Relaxed structures: amorphous SiO2/HfO2 with an oxide layer of 75% Ti and 25% Zr

Each slab has the added oxide between SiO2 below and HfO2 above. Learned potentials melted, quenched and relaxed it. DFT then relaxed only its middle, for up to 12 steps.

A slab (Hf24O112Si24Ti6Zr2), relaxed in r2SCAN:
168
Lattice="10.5 0 0 0 10.5 0 0 0 29" pbc="T T F"
O 6.931 1.698 5.22
O 6.355 4.455 5.45
O 7.755 9.486 5.444
O 8.863 3.273 5.569
O 6.727 7.056 5.72
O 9.401 7.14 5.807
Si 7.271 3.165 5.864
Si 6.895 0.259 6.022
O 5.298 10.439 6.024
O 0.881 2.665 6.057
O 4.234 6.1 6.135
Si 8.002 7.991 6.106
Si 5.842 5.8 6.265
O 1.516 6.285 6.273
O 3.029 1.208 6.642
Si 10.006 3.238 6.707
O 3.01 3.944 6.665
Si 10.464 6.344 6.814
Si 2.876 5.554 6.858
Si 2.219 2.569 6.976
Si 4.367 0.51 7.228
O 10.113 4.796 7.152
O 7.133 3.147 7.477
O 7.339 0.576 7.581
O 8.03 8.326 7.691
O 6.109 5.636 7.852
O 9.803 2.257 8.025
O 5.075 1.674 8.13
O 10.271 7.116 8.237
O 4.183 9.731 8.19
Si 6.678 1.872 8.348
O 2.779 5.827 8.458
O 1.797 2.549 8.556
Si 8.895 7.682 8.896
O 5.638 7.928 9.003
Si 6.25 6.471 9.208
Si 0.368 2.295 9.29
Si 4.623 9.035 9.541
O 7.84 6.563 9.552
O 7.197 1.952 9.841
Si 3.54 5.453 9.872
O 3.542 3.861 10.083
O 9.208 8.717 10.101
O 5.127 5.805 10.182
O 0.72 1.023 10.288
O 10.295 3.428 10.336
O 3.278 8.55 10.301
O 5.513 9.982 10.486
O 2.648 6.157 11.023
O 0.821 7.983 11.334
Si 6.933 2.084 11.422
Si 2.394 7.7 11.373
Si 3.903 3.189 11.504
O 5.466 2.751 11.586
Si 9.798 8.454 11.604
O 2.809 2.029 11.675
Si 1.384 1.272 11.779
Si 9.771 3.292 11.879
O 8.197 2.914 11.989
Si 5.862 9.98 12.075
O 6.922 0.692 12.227
O 8.914 7.33 12.368
O 0.243 2.151 12.556
O 6.502 8.598 12.593
O 9.764 9.759 12.588
O 3.78 4.292 12.683
O 9.908 4.652 12.731
O 4.434 10.322 12.742
O 1.786 10.468 12.656
O 2.938 8.121 12.857
O 6.573 5.774 13.237
Si 3.079 9.683 13.301
Ti 7.475 7.344 13.513
Ti 5.137 4.792 13.782
Si 10.061 4.997 14.304
Ti 9.891 10.046 14.404
O 1.027 5.663 14.53
O 5.571 3.3 14.591
O 8.553 8.608 14.801
O 9.05 6.116 14.941
O 3.056 9.842 14.895
O 5.892 0.098 14.972
O 8.443 0.575 15.089
O 4.204 5.812 15.059
O 9.901 3.617 15.164
O 6.299 7.683 15.195
O 0.401 1.01 15.282
O 0.513 8.958 15.411
Zr 5.622 1.766 15.907
Ti 9.182 2.075 15.853
Hf 2.35 5.677 15.962
Hf 7.024 9.45 16.077
Hf 9.824 7.538 16.229
Zr 2.058 0.313 16.256
O 7.521 2.694 16.438
O 3.647 1.707 16.467
Ti 5.268 6.751 16.451
O 2.05 3.95 16.853
O 6.241 5.429 17.043
O 1.047 6.665 17.178
O 8.863 9.264 17.25
O 3.57 6.647 17.394
O 6.303 0.436 17.466
O 5.851 8.278 17.533
O 9.775 1.818 17.601
O 2.222 9.703 17.898
O 5.383 2.846 18.018
O 9.181 4.282 18.031
O 9.014 6.989 18.027
Hf 7.142 4.007 18.111
O 1.877 1.788 18.213
Ti 3.489 2.997 18.172
Hf 0.511 3.449 18.19
O 3.173 4.536 19.031
Hf 2.187 6.396 19.097
Hf 9.091 8.774 19.178
Hf 5.816 1.09 19.28
O 0.675 5.03 19.432
Hf 5.484 8.308 19.442
Hf 2.271 0.29 19.508
Hf 9.154 1.237 19.462
Hf 9.25 5.755 19.546
O 4.477 10.023 19.536
O 0.071 10.272 19.562
O 7.662 10.315 19.569
O 7.396 2.393 19.746
O 7.402 5.083 19.687
O 3.815 1.93 19.766
O 0.213 7.545 19.904
O 3.749 7.484 19.923
O 0.152 2.513 19.974
O 7.422 7.792 19.967
O 2.099 1.097 21.568
O 5.602 1.098 21.568
O 9.098 1.092 21.565
O 2.094 6.346 21.566
O 5.6 6.348 21.563
O 9.103 6.341 21.564
O 2.1 3.623 21.757
O 5.599 3.624 21.754
O 9.099 3.617 21.76
O 2.1 8.873 21.758
O 5.599 8.874 21.755
O 9.101 8.869 21.757
Hf 0.35 2.504 22.049
Hf 3.849 2.507 22.049
Hf 3.848 7.758 22.047
Hf 7.348 7.756 22.045
Hf 7.348 2.505 22.05
Hf 0.349 7.752 22.05
Hf 2.099 5.09 23.148
Hf 5.6 5.091 23.145
Hf 9.1 5.089 23.148
Hf 2.1 10.339 23.15
Hf 5.6 10.341 23.148
Hf 9.1 10.338 23.148
O 0.347 1.129 23.52
O 3.85 1.132 23.52
O 7.35 1.131 23.524
O 0.347 6.38 23.525
O 3.848 6.382 23.516
O 7.349 6.383 23.516
O 0.351 3.939 23.575
O 3.85 3.941 23.575
O 7.346 3.942 23.575
O 0.35 9.189 23.576
O 3.851 9.19 23.576
O 7.348 9.19 23.572

A slab (Hf24O112Si24Ti6Zr2), relaxed in r2SCAN:
168
Lattice="10.5 0 0 0 10.5 0 0 0 29" pbc="T T F"
O 0.493 5.216 5.196
O 2.573 7.153 5.383
O 10.473 7.84 5.638
O 10.097 2.412 5.799
Si 1.056 6.641 5.821
O 5.292 7.533 5.903
O 3.752 9.564 5.935
O 7.954 8.522 6.048
Si 0.107 3.94 6.187
Si 3.743 7.962 6.235
O 7.368 5.939 6.263
O 5.491 1.182 6.402
Si 6.806 7.455 6.519
O 10.063 10.273 6.526
Si 9.496 8.738 6.591
O 2.925 1.389 6.674
Si 4.159 0.345 6.827
O 8.011 1.134 6.935
Si 9.605 1.288 6.907
O 1.523 3.655 6.891
O 6.892 3.44 7.056
O 9.396 4.462 7.125
Si 6.64 1.864 7.333
Si 7.82 4.749 7.288
O 1.114 6.364 7.413
Si 2.595 2.684 7.565
O 3.295 7.754 7.8
O 3.906 3.559 7.884
O 6.683 7.696 8.13
O 9.544 8.254 8.152
O 10.08 1.79 8.401
O 5.128 5.672 8.352
O 4.412 10.347 8.364
Si 2.109 6.927 8.545
O 7.615 5.301 8.807
O 6.284 1.548 8.898
O 2.072 2.208 9.001
Si 4.027 4.717 9.005
Si 6.416 6.373 9.015
O 2.622 5.466 9.141
Si 0.521 2.498 9.526
Si 5.245 0.491 9.551
Si 9.687 8.59 9.736
O 0.3 4.064 9.912
O 1.552 7.439 9.92
O 0.425 9.668 9.906
O 8.429 9.613 10.074
O 5.888 9.766 10.366
O 4.236 1.304 10.47
O 4.455 4.212 10.476
O 6.205 6.671 10.628
O 9.704 7.21 10.612
Zr 0.767 5.774 10.846
O 0.193 1.662 10.876
Si 0.567 0.122 11.185
Si 7.28 9.746 11.182
O 2.087 0.206 11.749
Si 3.354 1.207 11.796
Si 3.697 4.203 11.923
O 2.514 5.296 11.926
O 3.008 2.74 12.144
Si 6.788 6.957 12.129
O 7.457 8.43 12.099
O 7.088 0.513 12.231
O 9.989 9.996 12.245
O 7.702 5.723 12.65
O 4.33 0.591 12.935
O 0.126 5.389 12.888
O 4.945 4.392 13.034
O 5.835 7.244 13.483
Ti 5.955 0.835 13.637
Si 9.85 9.334 13.703
O 9.445 7.801 13.961
Hf 9.015 5.933 14.148
Si 1.204 5.245 14.172
O 2.112 3.913 14.334
O 2.069 6.647 14.337
O 0.809 9.617 14.325
Ti 6.01 3.863 14.446
O 8.692 10.171 14.521
O 7.282 2.206 14.558
O 5.903 9.823 14.57
O 4.858 2.417 14.717
Si 5.851 8.203 14.794
O 0.018 5.272 15.309
Ti 8.55 1.132 15.509
O 7.633 4.943 15.464
O 10.253 1.482 15.591
O 4.452 7.851 15.551
Hf 3.366 3.389 15.737
Hf 1.213 0.074 15.926
O 5.194 4.57 15.926
Ti 2.838 7.152 15.88
O 7.045 8.045 15.923
O 2.46 1.581 16.264
O 2.637 5.296 16.421
O 1.89 8.655 16.551
O 8.036 0.379 17.235
Zr 6.976 4.823 17.349
O 0.386 0.154 17.799
O 8.258 3.104 17.767
Hf 6.911 8.72 17.806
O 5.873 3.094 17.918
O 3.192 3.344 17.904
O 6.184 6.745 17.999
O 3.26 7.071 17.967
O 5.757 10.395 17.987
O 0.671 3.403 18.082
O 0.761 6.877 18.138
Hf 1.916 5.123 18.277
O 2.82 10.271 18.267
Ti 7.089 1.632 18.364
Hf 1.961 1.701 18.389
Ti 2.076 8.493 18.506
O 8.638 5.357 18.783
O 8.664 8.597 18.857
Hf 9.625 3.442 19.306
Hf 9.802 6.861 19.437
Hf 9.761 10.397 19.392
Hf 4.576 3.386 19.483
Hf 4.699 6.799 19.453
Hf 4.434 10.321 19.513
O 8.52 1.518 19.623
O 3.345 5.131 19.673
O 3.394 1.668 19.793
O 5.897 8.588 19.82
O 0.563 1.557 19.923
O 5.904 1.589 19.924
O 5.853 5.023 19.913
O 3.367 8.517 19.881
O 0.592 8.724 19.879
O 0.443 5.103 19.953
O 9.941 3.349 21.56
O 4.69 3.354 21.57
O 9.938 6.848 21.561
O 4.689 6.851 21.571
O 9.94 10.348 21.564
O 4.689 10.351 21.568
O 1.971 3.346 21.764
O 7.22 3.347 21.755
O 1.97 6.849 21.766
O 7.216 6.845 21.762
O 1.969 10.347 21.767
O 7.219 10.347 21.754
Hf 0.857 1.597 22.049
Hf 6.105 1.597 22.045
Hf 0.857 5.097 22.046
Hf 0.856 8.596 22.049
Hf 6.104 8.597 22.048
Hf 6.102 5.095 22.053
Hf 8.693 3.344 23.145
Hf 8.693 6.843 23.147
Hf 8.69 10.345 23.146
Hf 3.442 3.347 23.157
Hf 3.442 6.847 23.157
Hf 3.444 10.347 23.155
O 4.74 1.6 23.522
O 9.988 1.6 23.52
O 4.739 5.098 23.532
O 9.988 5.094 23.517
O 4.741 8.6 23.526
O 9.989 8.593 23.52
O 2.297 1.597 23.581
O 7.546 1.595 23.569
O 2.296 5.098 23.576
O 7.547 5.093 23.575
O 2.298 8.598 23.58
O 7.548 8.598 23.57

A slab (Hf24O112Si24Ti6Zr2), relaxed in r2SCAN:
168
Lattice="10.5 0 0 0 10.5 0 0 0 29" pbc="T T F"
O 1.396 0.926 5.292
O 4.021 1.155 5.334
O 2.792 8.955 5.339
O 6.609 2.054 5.487
O 0.823 3.657 5.598
O 9.337 1.757 5.739
Si 2.76 0.124 5.752
O 4.261 6.503 5.789
O 4.731 3.863 5.862
Si 0.438 2.083 5.982
Si 5.057 2.26 6.02
O 1.676 6.366 6.186
Si 2.963 7.455 6.17
O 9.622 5.495 6.399
Si 7.914 2.068 6.493
Si 0.707 5.04 6.536
Si 5.08 5.308 6.587
O 6.716 5.609 6.6
O 8.079 3.522 7.197
Si 8.201 5.135 7.169
O 2.84 0.066 7.372
O 0.707 1.94 7.564
O 5.08 1.998 7.633
O 3.342 8.028 7.647
O 7.493 1.018 7.683
O 5.368 9.921 7.946
O 1.086 4.467 8.048
O 4.499 5.243 8.117
Si 3.788 9.513 8.14
Si 6.01 0.874 8.362
O 8.447 5.785 8.626
Si 0.792 3.009 8.767
O 6.633 3.868 9.28
Si 5.316 4.666 9.451
O 8.819 8.346 9.595
O 9.922 3.197 9.722
Si 9.086 6.743 9.725
O 3.413 9.637 9.704
O 0.678 9.732 9.696
O 1.822 2.317 9.812
O 0.213 6.666 9.759
O 6.136 0.957 9.97
O 8.737 0.341 10.135
O 4.206 3.754 10.287
Si 9.675 9.54 10.282
O 5.515 6.014 10.44
Si 2.064 9.528 10.556
O 2.125 5.273 10.708
Si 7.397 0.784 10.936
Si 1.272 6.598 10.98
Si 9.464 2.827 11.23
O 8.567 6.354 11.236
O 2.033 8.023 11.192
Si 1.708 1.853 11.365
Si 3.222 4.303 11.409
O 2.157 0.298 11.616
O 7.942 2.222 11.578
O 0.131 1.853 11.839
O 9.937 9.344 11.896
Si 5.467 5.928 12.045
O 7.006 10.269 12.125
O 2.523 3.01 12.172
O 9.387 4.077 12.269
O 0.435 6.291 12.346
O 4.002 5.282 12.438
Si 9.446 5.69 12.418
O 6.555 4.886 12.68
O 5.702 7.403 12.713
Hf 6.725 8.885 13.496
Zr 7.024 3.264 13.653
Ti 10.157 9.636 13.675
O 8.952 5.971 13.923
O 5.396 2.295 14.023
O 0.997 8.528 14.237
O 8.622 9.035 14.224
O 8.338 1.734 14.289
O 5.542 9.83 14.746
O 4.457 5.473 14.909
O 10.467 0.419 15.134
O 1.799 5.811 15.114
O 6.832 7.401 15.207
O 2.863 0.908 15.361
Hf 4.96 1.02 15.476
O 7.345 4.222 15.491
Si 3.11 5.014 15.644
Ti 1.393 7.486 15.617
Zr 8.341 6.178 15.723
Ti 8.792 1.535 15.952
O 2.841 3.47 15.955
Hf 5.074 6.99 15.962
O 3.28 8.087 15.981
Ti 1.308 1.279 16.064
O 10.264 2.697 16.155
O 10.023 7.419 16.22
O 6.67 1.76 16.421
O 3.51 5.591 17.221
O 8.892 0.021 17.347
O 6.077 5.753 17.32
O 4.436 0.246 17.492
Hf 6.787 3.61 17.457
O 8.718 5.06 17.488
O 1.386 10.357 17.545
O 1.442 7.879 17.671
O 1.395 2.257 17.794
O 8.529 2.584 17.82
O 5.296 8.236 17.756
O 1.145 4.787 17.94
O 8.045 7.949 17.934
Hf 10.031 8.797 17.867
Hf 3.225 9.02 17.875
O 4.856 3.053 17.956
Hf 2.914 3.583 18.025
Ti 10.233 3.438 18.11
Si 6.656 8.442 18.649
Hf 8.459 0.959 19.147
Hf 4.918 6.004 19.087
Hf 1.521 6.34 19.149
Hf 4.863 1.232 19.184
Hf 8.381 6.055 19.206
O 3.335 7.392 19.231
Ti 1.448 0.917 19.26
O 6.697 1.93 19.349
O 10.133 7.191 19.251
O 10.266 1.972 19.447
O 6.725 9.861 19.422
O 3.011 2.079 19.526
O 6.666 4.682 19.515
O 3.199 4.844 19.64
O 10.1 9.918 19.602
O 3.001 10.061 19.623
O 9.851 4.578 19.658
O 6.526 7.23 19.722
O 1.362 0.599 21.254
O 4.872 0.599 21.256
O 8.362 0.599 21.256
O 1.367 5.85 21.253
O 4.87 5.848 21.255
O 8.364 5.849 21.255
O 1.367 3.319 21.443
O 4.869 3.318 21.445
O 8.371 3.319 21.447
O 1.362 8.57 21.457
O 4.866 8.569 21.454
O 8.36 8.568 21.455
Hf 3.118 4.433 21.732
Hf 6.619 4.436 21.732
Hf 10.118 4.433 21.733
Hf 3.114 9.681 21.738
Hf 6.614 9.686 21.743
Hf 10.111 9.682 21.74
Hf 1.365 1.846 22.837
Hf 4.866 1.847 22.838
Hf 8.366 1.847 22.84
Hf 1.363 7.092 22.843
Hf 4.865 7.093 22.843
Hf 8.361 7.093 22.844
O 3.114 0.547 23.21
O 10.112 0.547 23.213
O 6.615 0.551 23.219
O 3.114 5.794 23.209
O 6.615 5.796 23.213
O 10.115 5.796 23.211
O 3.115 2.989 23.256
O 6.617 2.993 23.258
O 10.119 2.991 23.262
O 3.114 8.236 23.266
O 6.611 8.24 23.272
O 10.11 8.237 23.267

A slab (Hf24O112Si24Ti6Zr2), relaxed in r2SCAN:
168
Lattice="10.5 0 0 0 10.5 0 0 0 29" pbc="T T F"
O 1.267 0.123 5.205
O 0.49 7.967 5.31
O 6.557 0.323 5.4
O 2.345 2.781 5.378
O 9.202 10.196 5.446
O 3.813 0.568 5.518
O 9.549 5.747 5.698
Si 2.338 1.19 5.835
O 5.148 8.707 5.806
Si 0.176 9.542 5.778
O 1.743 5.409 5.863
O 7.135 4.186 6.024
O 4.388 4.452 6.091
Si 0.481 6.482 6.096
O 7.004 6.656 6.119
Si 5.132 10.328 6.063
Si 2.765 4.144 6.233
Si 7.849 10.387 6.331
Si 8.097 5.47 6.399
Si 6.256 7.944 6.738
Si 5.749 4.013 6.914
O 7.51 8.94 7.002
O 1.971 1.234 7.419
O 0.181 9.492 7.392
O 5.652 2.505 7.468
O 7.8 0.941 7.592
O 5.297 0.058 7.689
O 0.517 6.892 7.67
O 2.685 3.723 7.803
O 8.501 5.274 7.974
O 5.387 7.601 8.068
Si 6.307 1.23 8.24
O 5.978 4.854 8.305
Si 2.272 2.344 8.548
Si 0.326 8.301 8.46
O 1.973 8.558 8.893
Si 7.301 5.187 9.162
O 3.626 2.113 9.428
Si 5.179 6.948 9.53
O 1.077 2.624 9.597
O 6.01 1.129 9.81
O 4.132 5.736 9.885
O 6.74 6.539 9.936
O 10.074 8.415 9.873
Si 2.946 8.844 10.15
O 7.425 4.048 10.319
O 4.399 8.133 10.326
Si 4.448 1.108 10.383
O 3.413 10.361 10.353
Si 1.301 3.081 11.161
O 2.656 3.987 11.292
Si 3.774 5.163 11.378
Si 0.265 8.162 11.354
O 1.917 8.386 11.376
O 10.497 3.875 11.698
O 0.004 6.632 11.711
O 4.748 1.472 11.912
Si 6.861 4.27 11.872
O 5.242 4.586 11.905
O 1.423 1.722 12.025
O 3.192 6.283 12.38
O 7.941 5.314 12.461
O 10.264 9.132 12.526
Ti 9.784 5.254 12.628
O 6.917 3.011 12.918
Ti 2.873 7.819 13.422
Ti 5.305 2.19 13.507
O 2.861 9.661 13.485
Zr 1.904 0.864 13.699
O 3.498 2.139 13.977
O 8.559 7.55 13.955
O 4.512 7.652 14.195
O 10.45 5.272 14.284
Hf 10.191 8.671 14.441
O 1.366 7.633 14.54
O 0.244 0.074 14.76
O 6.127 1.191 14.852
O 5.259 3.567 14.974
O 8.694 2.252 15.175
O 8.006 5.061 15.238
Si 8.065 6.674 15.206
Ti 7.257 3.36 15.318
O 1.563 2.075 15.409
Si 5.224 7.88 15.611
Zr 3.353 3.129 15.784
O 2.325 4.751 15.752
O 6.632 7.108 15.797
O 5.64 9.406 15.871
Si 5.6 0.454 16.213
Hf 10.26 1.592 16.206
Hf 0.515 5.335 16.199
O 9.244 7.212 16.309
O 4.055 0.9 16.548
O 4.199 7.372 16.724
O 10.247 3.624 16.824
O 9.247 10.265 16.826
O 7.057 3.3 17.08
O 6.528 0.787 17.531
O 3.276 2.865 17.921
O 1.584 6.168 17.924
O 1.093 1.339 17.974
O 9.677 5.567 18.15
O 1.881 9.125 18.117
Ti 8.226 0.162 18.17
O 7.161 5.628 18.247
Hf 3.022 0.483 18.296
Hf 8.541 3.894 18.298
Hf 8.413 7.175 18.328
O 7.387 8.925 18.298
O 9.016 1.893 18.35
Hf 3.249 7.437 18.395
O 4.038 5.376 18.557
O 4.295 9.366 18.635
Si 3.485 3.943 19.082
O 4.501 1.155 19.597
Hf 0.625 5.621 19.613
O 9.939 7.484 19.625
Hf 0.184 1.759 19.674
Hf 5.82 5.539 19.709
Hf 0.716 9.047 19.736
Hf 5.931 8.991 19.711
O 9.722 10.416 19.659
O 10.127 3.738 19.786
O 4.784 7.294 19.837
Ti 5.976 1.997 19.881
O 4.82 3.644 19.994
O 7.284 3.671 20.058
O 2.179 4.062 20.051
O 1.88 0.353 20.181
O 7.031 0.38 20.152
O 1.974 7.316 20.202
O 7.239 7.264 20.186
O 0.823 2.056 21.807
O 6.069 2.062 21.812
O 0.814 5.56 21.81
O 6.066 5.556 21.797
O 0.816 9.05 21.812
O 6.069 9.052 21.805
O 3.347 2.054 22.006
O 8.595 2.058 22
O 3.34 5.556 21.999
O 8.593 5.559 22.009
O 3.344 9.054 22
O 8.595 9.059 22.013
Hf 2.232 0.304 22.291
Hf 7.482 0.308 22.296
Hf 2.23 3.805 22.29
Hf 7.479 3.809 22.29
Hf 2.226 7.305 22.294
Hf 7.481 7.307 22.29
Hf 4.815 2.055 23.395
Hf 10.066 2.058 23.389
Hf 4.817 5.555 23.382
Hf 10.065 5.557 23.398
Hf 4.815 9.053 23.388
Hf 10.067 9.057 23.399
O 0.86 0.307 23.762
O 3.669 0.303 23.819
O 6.108 0.305 23.763
O 8.92 0.314 23.824
O 0.859 3.809 23.762
O 3.668 3.807 23.816
O 6.109 3.812 23.762
O 8.918 3.806 23.819
O 0.858 7.308 23.772
O 3.668 7.305 23.815
O 6.108 7.302 23.758
O 8.917 7.308 23.824

A slab (Hf24O112Si24Ti6Zr2), relaxed in r2SCAN:
168
Lattice="10.5 0 0 0 10.5 0 0 0 29" pbc="T T F"
O 7.506 3.908 5.159
O 5.923 6.235 5.349
O 10.264 2.8 5.436
Si 8.931 3.667 5.945
Si 6.281 4.722 5.92
O 4.933 3.802 5.992
O 3.517 6.931 5.978
O 5.306 8.948 5.991
O 1.143 0.468 6.067
O 2.437 2.69 6.073
Si 5.055 7.336 6.214
O 4.754 1.205 6.284
O 9.44 5.187 6.255
Si 0.943 2.064 6.352
O 1.452 8.335 6.473
Si 3.985 2.627 6.621
O 1.377 5.684 6.798
Si 4.836 10.209 6.949
Si 2.263 7.018 6.981
Si 1.723 9.815 7.051
O 8.547 2.899 7.328
O 6.855 5.044 7.409
O 3.308 9.922 7.377
Si 10.419 5.594 7.476
O 5.298 7.05 7.802
O 0.447 2.175 7.921
O 3.798 2.827 8.226
O 10.167 6.987 8.253
O 5.816 10.239 8.255
Si 6.586 6.3 8.394
Si 9.658 3 8.507
O 7.691 7.498 8.459
O 1.031 9.946 8.473
O 2.628 7.058 8.561
O 10.247 4.505 8.659
Si 9.054 7.475 9.327
Si 5.658 0.464 9.707
O 5.949 2.114 9.673
Si 4.292 2.396 9.704
O 9.503 8.939 9.803
O 6.093 5.952 9.886
Si 0.55 9.419 9.906
O 4.039 0.773 9.954
O 9.384 2.475 9.998
Si 2.591 7.17 10.139
O 1.445 8.22 10.54
O 8.88 6.51 10.605
O 4.069 7.645 10.598
O 3.615 3.424 10.751
O 2.303 5.727 10.82
O 6.47 10.135 10.839
O 0.603 0.098 10.968
Si 5.301 6.702 11.085
Si 9.705 2.791 11.578
O 7.322 4.501 11.618
Si 3.26 4.723 11.666
O 9.878 4.397 11.806
Si 8.625 5.431 11.777
O 6.24 7.724 11.915
O 4.654 5.514 11.987
Si 1.191 0.74 12.298
O 2.776 0.874 12.336
O 0.566 2.22 12.253
Si 6.254 9.322 12.251
O 5.205 1.913 12.364
O 8.484 2.121 12.383
Zr 6.788 2.98 12.81
O 4.849 9.864 12.858
Si 4.212 0.847 13.045
O 2.568 4.433 13.106
O 8.45 6.163 13.233
O 7.318 9.5 13.466
O 0.807 10.318 13.6
O 6.396 4.551 14.242
O 3.968 1.352 14.572
O 3.025 9.111 14.628
O 6.991 2.108 14.741
Ti 2.183 5.244 14.718
Ti 7.451 6.039 14.728
Si 1.619 9.861 14.906
O 0.657 6.224 15.036
O 6.087 7.307 15.029
O 3.485 6.372 15.144
Ti 7.171 9.057 15.258
Ti 4.231 8.068 15.548
O 8.589 7.465 15.588
Ti 6.649 3.424 15.776
O 1.968 3.86 15.948
O 0.865 8.826 15.917
O 5.452 9.573 15.942
O 1.704 0.601 15.987
O 8.108 4.759 16.046
Zr 3.154 2.169 16.134
Ti 10.258 7.289 16.191
O 8.302 10.004 16.184
O 4.832 3.502 16.287
O 3.695 8.252 17.317
O 10.297 6.019 17.707
O 3.373 0.541 17.809
O 6.874 3.23 17.771
O 10.222 3.435 17.931
O 6.802 8.501 17.903
O 10.075 8.546 17.857
Hf 1.282 9.929 17.881
O 6.685 0.554 18.033
O 10.187 0.595 18
O 3.104 3.115 18.032
O 3.233 5.632 17.978
O 6.605 5.718 18.039
Hf 8.474 4.539 18.132
Hf 5.101 9.732 18.081
Hf 4.952 4.447 18.228
Hf 8.408 9.809 18.22
Hf 1.485 4.423 18.25
O 1.632 8.321 19.196
Hf 3.278 7.112 19.352
Hf 6.723 7.166 19.438
Hf 10.23 7.225 19.448
Hf 3.236 1.751 19.523
Hf 6.758 1.917 19.473
Hf 10.189 1.996 19.475
O 5.017 3.028 19.634
O 4.927 8.304 19.581
O 8.45 3.104 19.682
O 1.53 0.484 19.786
O 1.445 3.056 19.769
O 1.407 5.795 19.847
O 8.583 5.794 19.785
O 8.486 8.312 19.75
O 4.936 0.487 19.907
O 8.47 0.571 19.919
O 4.929 5.766 19.92
O 3.224 1.662 21.567
O 6.725 1.666 21.567
O 10.225 1.661 21.569
O 3.223 6.909 21.552
O 6.721 6.913 21.551
O 10.227 6.91 21.555
O 3.224 4.38 21.752
O 6.726 4.384 21.754
O 10.228 4.38 21.75
O 3.224 9.635 21.759
O 6.726 9.638 21.762
O 10.224 9.634 21.759
Hf 4.974 0.248 22.05
Hf 1.476 5.496 22.033
Hf 4.974 5.496 22.033
Hf 8.478 5.496 22.031
Hf 1.474 0.248 22.05
Hf 8.476 0.25 22.052
Hf 3.225 2.912 23.15
Hf 6.726 2.914 23.149
Hf 10.227 2.914 23.149
Hf 3.223 8.155 23.141
Hf 6.724 8.156 23.141
Hf 10.224 8.158 23.142
O 1.478 1.615 23.526
O 4.976 1.614 23.525
O 8.476 1.617 23.526
O 1.478 6.86 23.51
O 4.973 6.859 23.509
O 8.473 6.861 23.505
O 1.475 4.059 23.568
O 4.974 4.057 23.566
O 8.478 4.059 23.564
O 1.472 9.302 23.572
O 4.973 9.3 23.57
O 8.475 9.302 23.574
